Relaxed structures: Pm-3m BaZrO3(100) on C2/c Li3TaO4(001)

2 cells of BaZrO3(100) on 1 of Li3TaO4(001), with [01-1] along [1-10]; the film is strained by +0.8% and +0.5% in the plane and −0.1% along its normal. The learned potential PET-MAD placed the film on the substrate, for up to three pairs of terminations. DFT then relaxed up to 6 Å on each side of the interface, with the rest of the substrate held and the rest of the film rigid, and the same atoms of each slab alone.

The interface (10 Ba, 30 Li, 70 O, 10 Ta and 10 Zr atoms), relaxed in r2SCAN+rVV10:
130
Lattice="5.9714 0 0 -0.0198 5.9714 0 0 0 53.76" pbc="T T F"
O 3.631 5.465 6.897
O 0.967 1.978 6.972
Li 5.227 0.831 7.102
Li 2.076 3.593 7.192
Li 5.08 4.143 7.202
O 0.797 5.197 7.335
Ta 2.146 0.547 7.392
O 3.642 2.212 7.412
Li 0.748 2.277 9.224
O 2.333 0.769 9.275
Ta 3.948 2.307 9.308
O 5.16 3.726 9.271
Li 0.451 5.229 9.346
O 5.179 0.869 9.392
O 2.318 3.642 9.44
Li 3.829 5.284 9.518
Li 2.15 0.758 11.344
O 3.622 2.334 11.304
O 0.794 5.15 11.349
Li 5.468 0.767 11.396
Ta 2.029 3.725 11.401
O 0.797 2.309 11.466
Li 5.204 3.742 11.514
O 3.643 5.137 11.505
O 5.162 0.693 13.409
Li 3.721 2.259 13.362
O 2.324 3.819 13.366
O 2.313 0.696 13.512
Li 0.752 1.988 13.457
Li 0.727 5.316 13.545
Ta 3.718 5.433 13.465
O 5.136 3.837 13.555
Li 2.236 3.648 15.435
O 3.798 5.127 15.426
Li 2.231 1.005 15.523
O 0.669 2.297 15.469
Ta 5.217 3.532 15.516
Li 5.233 0.734 15.619
O 3.792 2.3 15.572
O 0.639 5.145 15.614
O 2.183 0.684 17.524
O 5.298 3.829 17.482
Li 3.733 5.22 17.477
Li 3.472 2.25 17.573
O 2.175 3.807 17.627
Ta 0.935 5.227 17.58
O 5.327 0.669 17.67
Li 0.829 2.236 17.661
O 0.63 5.307 19.541
Ta 5.021 0.749 19.631
O 3.781 2.169 19.584
Li 2.484 3.726 19.639
Li 5.127 3.74 19.551
Li 2.223 0.756 19.734
O 0.658 2.147 19.73
O 3.774 5.292 19.687
O 5.315 0.829 21.596
O 2.162 3.677 21.647
Li 0.722 5.243 21.601
Ta 0.741 2.442 21.693
O 5.288 3.676 21.739
Li 3.725 4.982 21.689
O 2.158 0.86 21.784
Li 3.723 2.321 21.768
Li 5.216 0.668 23.655
O 0.816 2.143 23.654
Li 5.189 3.982 23.736
O 3.634 5.286 23.695
Ta 2.229 0.547 23.758
Li 2.229 3.727 23.778
O 0.79 5.281 23.81
O 3.651 2.163 23.859
O 2.314 0.856 25.68
O 5.142 3.668 25.692
Li 0.767 2.236 25.8
Ta 3.842 2.349 25.821
Li 0.554 5.09 25.794
O 5.134 0.839 25.997
O 2.321 3.645 25.988
Li 3.706 5.255 25.953
O 3.729 2.245 27.855
Zr 5.273 0.686 28.118
Zr 2.154 3.774 28.11
O 3.702 5.227 28.146
O 0.736 2.231 28.197
O 0.709 5.207 28.168
Ba 2.256 0.762 30.11
O 2.337 3.637 30.149
Ba 5.173 3.703 30.112
O 5.1 0.834 30.153
Zr 5.21 0.745 32.245
O 0.734 2.232 32.24
Zr 2.224 3.723 32.243
O 0.72 5.218 32.165
O 3.719 2.235 32.298
O 3.707 5.22 32.256
Ba 2.229 0.741 34.326
O 5.215 0.741 34.326
O 2.219 3.727 34.326
Ba 5.205 3.727 34.326
Zr 5.215 0.741 36.421
O 0.731 2.234 36.421
O 3.717 2.234 36.421
Zr 2.219 3.727 36.421
O 0.722 5.22 36.421
O 3.707 5.22 36.421
Ba 2.229 0.741 38.516
O 5.215 0.741 38.516
O 2.219 3.727 38.516
Ba 5.205 3.727 38.516
Zr 5.215 0.741 40.611
O 0.731 2.234 40.611
O 3.717 2.234 40.611
Zr 2.219 3.727 40.611
O 0.722 5.22 40.611
O 3.707 5.22 40.611
Ba 2.233 0.743 42.669
O 5.215 0.739 42.693
O 2.22 3.725 42.693
Ba 5.209 3.729 42.669
Zr 5.218 0.742 44.84
O 0.731 2.233 44.811
O 3.715 2.231 44.812
Zr 2.223 3.728 44.84
O 0.719 5.216 44.812
O 3.707 5.218 44.811
Ba 2.24 0.748 46.711
Ba 5.216 3.734 46.711
O 5.208 0.733 46.873
O 2.212 3.719 46.873

The strained slab of Pm-3m BaZrO3(100) alone (10 Ba, 30 O and 10 Zr atoms), relaxed in r2SCAN+rVV10:
50
Lattice="5.9714 0 0 -0.0198 5.9714 0 0 0 32" pbc="T T F"
O 0.734 2.231 6.632
O 3.719 2.232 6.646
O 0.724 5.217 6.646
O 3.71 5.217 6.632
Zr 5.214 0.741 6.664
Zr 2.219 3.727 6.664
Ba 2.23 0.744 8.557
O 5.218 0.739 8.637
O 2.222 3.725 8.637
Ba 5.206 3.73 8.557
O 0.732 2.232 10.742
O 3.714 2.231 10.745
O 0.719 5.217 10.745
O 3.708 5.218 10.742
Zr 5.213 0.742 10.753
Zr 2.217 3.727 10.753
Ba 2.229 0.742 12.82
O 5.215 0.742 12.82
O 2.219 3.728 12.82
Ba 5.205 3.728 12.82
Zr 5.215 0.742 14.915
O 0.732 2.235 14.915
O 3.717 2.235 14.915
Zr 2.219 3.728 14.915
O 0.722 5.221 14.915
O 3.707 5.221 14.915
Ba 2.229 0.742 17.011
O 5.215 0.742 17.011
O 2.219 3.728 17.011
Ba 5.205 3.728 17.011
Zr 5.215 0.742 19.106
O 0.732 2.235 19.106
O 3.717 2.235 19.106
Zr 2.219 3.728 19.106
O 0.722 5.221 19.106
O 3.707 5.221 19.106
Ba 2.233 0.744 21.163
O 5.215 0.74 21.187
O 2.22 3.726 21.187
Ba 5.209 3.73 21.163
Zr 5.218 0.743 23.335
O 0.731 2.234 23.306
O 3.715 2.232 23.307
Zr 2.223 3.729 23.335
O 0.719 5.217 23.307
O 3.707 5.22 23.306
Ba 2.24 0.749 25.206
Ba 5.216 3.735 25.206
O 5.208 0.734 25.368
O 2.212 3.72 25.368

The interface (10 Ba, 30 Li, 70 O, 10 Ta and 10 Zr atoms), relaxed in r2SCAN+rVV10:
130
Lattice="5.9714 0 0 -0.0198 5.9714 0 0 0 53.76" pbc="T T F"
O 5.022 3.635 6.908
O 2.512 0.967 6.953
Li 0.892 2.075 7.113
Li 0.328 5.115 7.19
Li 3.65 5.215 7.16
O 5.27 0.812 7.318
Ta 3.943 2.138 7.382
O 2.321 3.66 7.396
Li 2.145 0.743 9.234
Li 5.519 0.715 9.334
O 3.717 2.321 9.264
Ta 2.016 3.764 9.293
O 0.756 5.145 9.252
O 0.841 2.291 9.388
O 3.627 5.139 9.424
Li 5.196 3.753 9.478
O 5.167 0.674 11.331
Li 3.7 2.259 11.33
O 2.339 3.819 11.29
O 2.316 0.697 11.446
Li 0.757 1.998 11.377
Ta 3.711 5.429 11.387
O 5.144 3.833 11.486
Li 0.726 5.319 11.495
Li 2.231 1.005 13.448
O 0.669 2.297 13.393
Ta 5.217 3.532 13.44
Li 2.236 3.648 13.36
O 3.798 5.127 13.35
Li 5.233 0.734 13.543
O 3.792 2.3 13.496
O 0.639 5.145 13.539
O 2.183 0.684 15.449
O 5.298 3.829 15.406
Li 3.733 5.22 15.402
Li 3.472 2.25 15.497
Ta 0.935 5.227 15.505
O 5.327 0.669 15.595
Li 0.829 2.236 15.585
O 2.175 3.807 15.552
O 3.781 2.169 17.508
Li 5.127 3.74 17.475
O 0.63 5.307 17.465
Ta 5.021 0.749 17.555
Li 2.484 3.726 17.563
O 3.774 5.292 17.611
Li 2.223 0.756 17.659
O 0.658 2.147 17.654
O 5.318 0.831 19.521
Li 0.723 5.242 19.517
Ta 0.74 2.444 19.62
O 2.164 3.676 19.564
Li 3.725 4.971 19.612
O 2.158 0.849 19.71
Li 3.72 2.328 19.7
O 5.287 3.679 19.667
Li 5.228 0.664 21.579
O 0.815 2.142 21.579
O 3.64 5.282 21.628
Ta 2.238 0.549 21.671
Li 5.206 3.978 21.669
O 0.796 5.289 21.721
O 3.624 2.16 21.765
Li 2.237 3.717 21.753
O 2.32 0.843 23.634
Li 0.763 2.24 23.636
Ta 3.935 2.235 23.743
O 5.153 3.666 23.674
Li 0.497 5.215 23.716
Li 3.817 5.219 23.75
O 5.171 0.814 23.793
O 2.311 3.657 23.84
O 3.614 2.321 25.662
O 0.798 5.152 25.673
Li 5.398 0.597 25.777
Li 2.234 0.779 25.784
Ta 2.107 3.84 25.796
O 0.818 2.326 25.982
Li 5.177 3.718 25.963
O 3.623 5.138 25.972
O 2.219 3.74 27.835
Zr 0.698 2.175 28.104
O 5.209 3.723 28.131
Zr 3.768 5.28 28.098
O 2.245 0.747 28.187
O 5.241 0.728 28.157
Ba 3.709 2.266 30.096
O 0.837 2.361 30.14
O 3.625 5.101 30.137
Ba 0.755 5.193 30.099
O 5.22 0.75 32.148
O 2.234 0.737 32.227
Zr 0.748 2.242 32.232
O 5.223 3.736 32.245
Zr 3.715 5.217 32.23
O 2.238 3.723 32.291
O 0.743 2.237 34.313
Ba 3.729 2.237 34.313
Ba 0.733 5.223 34.313
O 3.719 5.223 34.313
O 2.241 0.744 36.408
O 5.227 0.744 36.408
Zr 0.743 2.237 36.408
O 2.231 3.73 36.408
O 5.217 3.73 36.408
Zr 3.719 5.223 36.408
O 0.743 2.237 38.503
Ba 3.729 2.237 38.503
Ba 0.733 5.223 38.503
O 3.719 5.223 38.503
O 2.241 0.744 40.598
O 5.227 0.744 40.598
Zr 0.743 2.237 40.598
O 2.231 3.73 40.598
O 5.217 3.73 40.598
Zr 3.719 5.223 40.598
O 0.743 2.235 42.68
Ba 3.732 2.238 42.655
Ba 0.737 5.224 42.655
O 3.719 5.22 42.68
O 2.238 0.74 44.799
O 5.226 0.743 44.798
Zr 0.746 2.238 44.827
O 2.231 3.728 44.798
O 5.214 3.726 44.799
Zr 3.722 5.223 44.827
Ba 3.739 2.244 46.698
Ba 0.744 5.229 46.698
O 0.736 2.228 46.86
O 3.712 5.214 46.86

The interface (10 Ba, 30 Li, 70 O, 10 Ta and 10 Zr atoms), relaxed in r2SCAN+rVV10:
130
Lattice="5.9714 0 0 -0.0198 5.9714 0 0 0 53.76" pbc="T T F"
O 3.631 5.465 6.917
O 0.967 1.978 6.992
Li 5.227 0.831 7.123
Li 2.076 3.593 7.212
Li 5.08 4.143 7.223
Ta 2.146 0.547 7.412
O 3.642 2.212 7.432
O 0.797 5.197 7.356
Li 0.748 2.277 9.245
O 2.333 0.769 9.296
Ta 3.948 2.307 9.329
O 5.16 3.726 9.291
O 5.179 0.869 9.413
Li 0.451 5.229 9.366
O 2.318 3.642 9.46
Li 3.829 5.284 9.539
O 3.622 2.334 11.325
Li 2.15 0.758 11.365
Li 5.468 0.767 11.417
Ta 2.029 3.725 11.421
O 0.794 5.15 11.369
O 0.797 2.309 11.486
Li 5.204 3.742 11.535
O 3.643 5.137 11.525
O 5.162 0.693 13.429
Li 3.721 2.259 13.382
O 2.324 3.819 13.387
O 2.313 0.696 13.533
Li 0.752 1.988 13.478
Ta 3.718 5.433 13.486
O 5.136 3.837 13.575
Li 0.727 5.316 13.566
O 3.798 5.127 15.446
Li 2.231 1.005 15.544
O 0.669 2.297 15.489
Ta 5.217 3.532 15.536
Li 2.236 3.648 15.456
Li 5.233 0.734 15.639
O 3.792 2.3 15.592
O 0.639 5.145 15.635
O 2.183 0.684 17.545
O 5.298 3.829 17.502
Li 3.733 5.22 17.498
Li 3.472 2.25 17.593
O 2.175 3.807 17.648
Ta 0.935 5.227 17.601
O 5.327 0.669 17.691
Li 0.829 2.236 17.681
O 3.781 2.169 19.604
Li 5.127 3.74 19.571
O 0.63 5.307 19.562
Ta 5.021 0.749 19.651
Li 2.484 3.726 19.659
O 3.774 5.292 19.708
Li 2.223 0.756 19.755
O 0.658 2.147 19.75
O 5.306 0.839 21.615
Ta 0.75 2.45 21.699
O 2.175 3.675 21.671
Li 3.728 5.006 21.729
Li 0.71 5.264 21.674
Li 3.734 2.285 21.832
O 5.289 3.677 21.771
O 2.134 0.863 21.864
O 0.781 2.183 23.665
Li 5.275 3.886 23.745
O 3.599 5.295 23.719
Li 5.161 0.712 23.782
Li 2.393 3.729 23.798
Ta 2.179 0.571 23.85
O 0.76 5.293 23.869
O 3.636 2.111 23.989
Li 0.906 2.733 25.411
Li 4.006 4.986 25.49
O 2.08 0.966 25.796
O 5.221 3.509 25.954
O 2.464 3.707 25.982
O 4.88 0.633 26.098
Ta 3.787 2.238 26.054
Li 0.606 5.357 26.254
O 3.603 2.17 28.046
Ba 0.692 2.153 28.201
Ba 3.565 5.209 28.221
O 0.762 5.288 28.186
O 5.171 0.764 30.214
Zr 3.65 2.208 30.239
O 2.13 3.656 30.223
O 5.096 3.724 30.152
Zr 0.646 5.189 30.163
O 2.21 0.703 30.259
Ba 0.669 2.207 32.318
O 3.679 2.233 32.299
O 0.648 5.191 32.316
Ba 3.64 5.197 32.321
O 2.169 0.721 34.393
O 5.154 0.721 34.393
Zr 3.657 2.214 34.393
O 2.159 3.706 34.393
O 5.145 3.706 34.393
Zr 0.661 5.199 34.393
Ba 0.671 2.214 36.489
O 3.657 2.214 36.489
O 0.661 5.199 36.489
Ba 3.647 5.199 36.489
O 2.169 0.721 38.584
O 5.154 0.721 38.584
Zr 3.657 2.214 38.584
O 2.159 3.706 38.584
O 5.145 3.706 38.584
Zr 0.661 5.199 38.584
Ba 0.671 2.214 40.679
O 3.657 2.214 40.679
O 0.661 5.199 40.679
Ba 3.647 5.199 40.679
Zr 3.652 2.212 42.746
Zr 0.657 5.198 42.746
O 2.171 0.718 42.757
O 5.154 0.718 42.753
O 2.159 3.703 42.753
O 5.147 3.704 42.757
Ba 0.67 2.214 44.942
O 3.661 2.211 44.862
O 0.665 5.196 44.862
Ba 3.646 5.2 44.942
Zr 3.656 2.212 46.835
Zr 0.66 5.198 46.835
O 2.172 0.716 46.867
O 5.157 0.717 46.854
O 2.161 3.702 46.854
O 5.147 3.702 46.867

The strained slab of Pm-3m BaZrO3(100) alone (10 Ba, 30 O and 10 Zr atoms), relaxed in r2SCAN+rVV10:
50
Lattice="5.9714 0 0 -0.0198 5.9714 0 0 0 32" pbc="T T F"
O 3.507 2.063 6.642
O 0.814 5.345 6.641
Ba 0.735 2.153 6.786
Ba 3.574 5.274 6.785
O 5.098 3.753 8.586
O 5.2 0.769 8.692
Zr 3.658 2.219 8.668
O 2.112 3.662 8.696
Zr 0.658 5.199 8.668
O 2.214 0.676 8.814
Ba 0.675 2.21 10.837
O 3.69 2.249 10.805
O 0.624 5.168 10.804
Ba 3.646 5.2 10.838
O 2.169 0.721 12.888
O 5.155 0.721 12.888
Zr 3.657 2.214 12.888
O 2.159 3.707 12.888
O 5.145 3.707 12.888
Zr 0.662 5.2 12.888
Ba 0.671 2.214 14.983
O 3.657 2.214 14.983
O 0.662 5.2 14.983
Ba 3.647 5.2 14.983
O 2.169 0.721 17.079
O 5.155 0.721 17.079
Zr 3.657 2.214 17.079
O 2.159 3.707 17.079
O 5.145 3.707 17.079
Zr 0.662 5.2 17.079
Ba 0.671 2.214 19.174
O 3.657 2.214 19.174
O 0.662 5.2 19.174
Ba 3.647 5.2 19.174
O 5.155 0.718 21.248
Zr 3.653 2.213 21.241
O 2.159 3.704 21.248
Zr 0.657 5.198 21.241
O 2.172 0.718 21.251
O 5.148 3.704 21.251
Ba 0.671 2.215 23.437
O 3.661 2.211 23.357
O 0.666 5.197 23.357
Ba 3.646 5.2 23.437
O 5.157 0.717 25.349
Zr 3.657 2.213 25.33
O 2.162 3.703 25.349
Zr 0.661 5.198 25.33
O 2.172 0.717 25.362
O 5.148 3.702 25.362
